Relaxed structures from a DFT study of these cases:
- Mg in place of one Nb atom in the top plane of the Nb(110) surface
- Mg in place of one Nb atom 2.2 Å below the Nb(110) surface
- Mg in place of one Nb atom 4.6 Å below the Nb(110) surface

They can include metastable forms, forms that only their symmetry keeps from distorting, and reference structures, such as a clean host or a free molecule. Many lattices were held, and may come from another functional. Learned potentials proposed many of the starting structures, and made any amorphous part.

A slab (1 Mg and 47 Nb atoms), relaxed in rev-vdW-DF2 with the first 16 atoms held:
48
Lattice="8.0564 0 0 -2.6855 7.5957 0 0 0 25.1" pbc="T T F"
Nb 4.028 0 5.5
Nb 6.714 0.949 5.5
Nb 1.343 1.899 5.5
Nb 4.028 2.848 5.5
Nb -1.343 3.798 5.5
Nb 1.343 4.747 5.5
Nb 4.028 5.697 5.5
Nb -1.343 6.646 5.5
Nb 0 0 7.826
Nb 2.686 0.949 7.826
Nb 5.371 1.899 7.826
Nb 0 2.848 7.826
Nb 2.686 3.798 7.826
Nb 5.371 4.747 7.826
Nb 0 5.697 7.826
Nb 2.686 6.646 7.826
Nb 4.03 0 10.148
Nb 4.031 2.847 10.144
Nb -1.342 3.798 10.148
Nb 1.342 4.749 10.144
Nb 6.716 0.949 10.16
Nb 1.34 1.893 10.156
Nb 4.034 5.703 10.155
Nb -1.343 6.647 10.16
Nb 2.69 3.798 12.433
Nb 0.004 0 12.542
Nb 2.674 0.94 12.486
Nb 5.371 1.901 12.451
Nb 0 2.83 12.486
Nb 5.379 4.766 12.486
Nb 0.007 5.694 12.452
Nb 2.705 6.656 12.486
Nb 1.364 1.918 14.836
Nb 4.045 2.84 14.773
Nb -1.336 3.797 14.771
Nb 1.339 4.754 14.773
Nb 4.02 5.676 14.835
Nb 1.349 7.595 14.771
Nb 6.719 0.949 14.852
Nb -1.335 6.644 14.853
Nb 2.821 1.01 17
Nb 5.413 1.873 17.04
Nb 0.024 2.988 17
Nb 5.363 4.605 16.999
Nb -0.027 5.719 17.041
Nb 2.566 6.582 17
Nb 2.693 3.796 17.08
Mg -2.678 7.594 17.459

A slab (1 Mg and 47 Nb atoms), relaxed in rev-vdW-DF2 with the first 16 atoms held:
48
Lattice="8.0564 0 0 -2.6855 7.5957 0 0 0 25.1" pbc="T T F"
Nb 4.028 0 5.5
Nb 6.714 0.949 5.5
Nb 1.343 1.899 5.5
Nb 4.028 2.848 5.5
Nb -1.343 3.798 5.5
Nb 1.343 4.747 5.5
Nb 4.028 5.697 5.5
Nb -1.343 6.646 5.5
Nb 0 0 7.826
Nb 2.686 0.949 7.826
Nb 5.371 1.899 7.826
Nb 0 2.848 7.826
Nb 2.686 3.798 7.826
Nb 5.371 4.747 7.826
Nb 0 5.697 7.826
Nb 2.686 6.646 7.826
Nb 4.013 0.011 10.132
Nb 1.343 1.899 10.143
Nb -1.326 3.787 10.132
Nb 4.029 5.697 10.147
Nb 6.711 0.942 10.169
Nb 4.032 2.856 10.169
Nb 1.349 4.753 10.169
Nb -1.349 6.64 10.169
Nb 5.395 4.73 12.419
Nb 2.663 6.662 12.42
Nb 2.679 0.954 12.498
Nb 5.372 1.898 12.48
Nb 0.008 2.843 12.498
Nb 2.701 3.819 12.5
Nb 0.001 5.696 12.48
Nb 5.357 7.574 12.501
Nb 6.7 0.974 14.83
Nb 1.344 1.898 14.834
Nb 4.045 2.822 14.83
Nb 6.676 3.825 14.817
Nb 1.315 4.752 14.83
Mg 4.03 5.695 14.804
Nb -1.312 6.639 14.83
Nb 1.384 7.567 14.818
Nb 2.687 0.95 17.021
Nb 0.004 2.847 17.021
Nb 2.726 3.851 17.043
Nb 5.332 7.537 17.043
Nb 5.373 1.898 17.096
Nb 5.411 4.72 17.131
Nb 0.001 5.694 17.096
Nb 2.651 6.672 17.131

A slab (1 Mg and 47 Nb atoms), relaxed in rev-vdW-DF2 with the first 16 atoms held:
48
Lattice="8.0564 0 0 -2.6855 7.5957 0 0 0 25.1" pbc="T T F"
Nb 4.028 0 5.5
Nb 6.714 0.949 5.5
Nb 1.343 1.899 5.5
Nb 4.028 2.848 5.5
Nb -1.343 3.798 5.5
Nb 1.343 4.747 5.5
Nb 4.028 5.697 5.5
Nb -1.343 6.646 5.5
Nb 0 0 7.826
Nb 2.686 0.949 7.826
Nb 5.371 1.899 7.826
Nb 0 2.848 7.826
Nb 2.686 3.798 7.826
Nb 5.371 4.747 7.826
Nb 0 5.697 7.826
Nb 2.686 6.646 7.826
Nb 6.73 0.938 10.106
Nb 4.012 2.859 10.107
Nb 4.034 0.008 10.166
Nb 1.343 1.899 10.154
Nb 6.708 3.789 10.165
Nb 1.345 4.746 10.178
Nb 4.028 5.697 10.154
Nb -1.344 6.647 10.178
Nb 8.013 0.03 12.491
Nb 2.631 0.933 12.494
Mg 5.372 1.898 12.51
Nb 0.056 2.862 12.494
Nb 2.73 3.765 12.491
Nb 5.367 4.803 12.494
Nb 0 5.695 12.493
Nb 2.69 6.588 12.494
Nb 4.036 0.007 14.819
Nb 1.344 1.897 14.836
Nb 6.708 3.786 14.819
Nb 1.339 4.748 14.822
Nb 4.029 5.694 14.836
Nb -1.337 6.641 14.822
Nb 6.733 0.934 14.896
Nb 4.011 2.859 14.897
Nb 2.689 0.941 17.061
Nb 5.372 1.896 17.079
Nb -0.002 2.85 17.062
Nb 2.65 3.822 17.106
Nb 5.378 4.744 17.061
Nb 0.002 5.694 17.11
Nb 2.681 6.645 17.061
Nb -2.647 7.567 17.106
